Relaxed structures: CoTeI

A uniaxial stress strained CoTeI along [100]. Positive strain is tensile. Indices refer to the conventional cell of the ordered crystal (Pmmn). The atoms and the rest of the lattice relaxed, so that the only stress is the imposed one.

CoTeI (Pmmn), +0.8% uniaxial strain along [100], relaxed in r2SCAN+rVV10 (our DFT code):
{"group": "Pmmn", "origin": 2, "cell": {"a": 3.802, "b": 5.049, "c": 8.236}, "sites": [["Co", "2a", 0.25, 0.25, 0.8639], ["I", "2b", 0.25, 0.75, 0.3507], ["Te", "2b", 0.25, 0.75, 0.9325]]}

CoTeI (Pmmn), +0.8% uniaxial strain along [100], relaxed in rVV10 (our DFT code):
{"group": "Pmmn", "origin": 2, "cell": {"a": 3.872, "b": 5.161, "c": 8.139}, "sites": [["Co", "2a", 0.25, 0.25, 0.8597], ["I", "2b", 0.25, 0.75, 0.3598], ["Te", "2b", 0.25, 0.75, 0.9312]]}

CoTeI (Pmmn), +0.8% uniaxial strain along [100], relaxed in LDA (CP2K):
{"group": "Pmmn", "origin": 2, "cell": {"a": 3.786, "b": 5.007, "c": 7.953}, "sites": [["Co", "2a", 0.25, 0.25, 0.8598], ["I", "2b", 0.25, 0.75, 0.3585], ["Te", "2b", 0.25, 0.75, 0.931]]}

CoTeI (Pmmn), +1.6% uniaxial strain along [100], relaxed in r2SCAN+rVV10 (our DFT code):
{"group": "Pmmn", "origin": 2, "cell": {"a": 3.832, "b": 5.044, "c": 8.202}, "sites": [["Co", "2a", 0.25, 0.25, 0.8637], ["I", "2b", 0.25, 0.75, 0.3509], ["Te", "2b", 0.25, 0.75, 0.9327]]}

CoTeI (Pmmn), +1.6% uniaxial strain along [100], relaxed in rVV10 (our DFT code):
{"group": "Pmmn", "origin": 2, "cell": {"a": 3.903, "b": 5.152, "c": 8.113}, "sites": [["Co", "2a", 0.25, 0.25, 0.8595], ["I", "2b", 0.25, 0.75, 0.3598], ["Te", "2b", 0.25, 0.75, 0.9315]]}

CoTeI (Pmmn), +1.6% uniaxial strain along [100], relaxed in LDA (CP2K):
{"group": "Pmmn", "origin": 2, "cell": {"a": 3.816, "b": 5.0, "c": 7.927}, "sites": [["Co", "2a", 0.25, 0.25, 0.8597], ["I", "2b", 0.25, 0.75, 0.3585], ["Te", "2b", 0.25, 0.75, 0.9314]]}

CoTeI (Pmmn), +2.4% uniaxial strain along [100], relaxed in r2SCAN+rVV10 (our DFT code):
{"group": "Pmmn", "origin": 2, "cell": {"a": 3.862, "b": 5.038, "c": 8.17}, "sites": [["Co", "2a", 0.25, 0.25, 0.8635], ["I", "2b", 0.25, 0.75, 0.3511], ["Te", "2b", 0.25, 0.75, 0.9328]]}

CoTeI (Pmmn), +2.4% uniaxial strain along [100], relaxed in rVV10 (our DFT code):
{"group": "Pmmn", "origin": 2, "cell": {"a": 3.934, "b": 5.144, "c": 8.089}, "sites": [["Co", "2a", 0.25, 0.25, 0.8594], ["I", "2b", 0.25, 0.75, 0.3598], ["Te", "2b", 0.25, 0.75, 0.9318]]}

CoTeI (Pmmn), +2.4% uniaxial strain along [100], relaxed in LDA (CP2K):
{"group": "Pmmn", "origin": 2, "cell": {"a": 3.846, "b": 4.993, "c": 7.902}, "sites": [["Co", "2a", 0.25, 0.25, 0.8595], ["I", "2b", 0.25, 0.75, 0.3584], ["Te", "2b", 0.25, 0.75, 0.9317]]}

CoTeI (Pmmn), +2.4% uniaxial strain along [100], other dimensions held, relaxed in r2SCAN+rVV10 (our DFT code):
{"group": "Pmmn", "origin": 2, "cell": {"a": 3.862, "b": 5.053, "c": 8.281}, "sites": [["Co", "2a", 0.25, 0.25, 0.865], ["I", "2b", 0.25, 0.75, 0.3474], ["Te", "2b", 0.25, 0.75, 0.9341]]}

CoTeI (Pmmn), +2.4% uniaxial strain along [100], other dimensions held, relaxed in rVV10 (our DFT code):
{"group": "Pmmn", "origin": 2, "cell": {"a": 3.934, "b": 5.169, "c": 8.165}, "sites": [["Co", "2a", 0.25, 0.25, 0.8605], ["I", "2b", 0.25, 0.75, 0.3572], ["Te", "2b", 0.25, 0.75, 0.9326]]}

CoTeI (Pmmn), +2.4% uniaxial strain along [100], other dimensions held, relaxed in LDA (CP2K):
{"group": "Pmmn", "origin": 2, "cell": {"a": 3.846, "b": 5.014, "c": 7.98}, "sites": [["Co", "2a", 0.25, 0.25, 0.8607], ["I", "2b", 0.25, 0.75, 0.3555], ["Te", "2b", 0.25, 0.75, 0.9325]]}
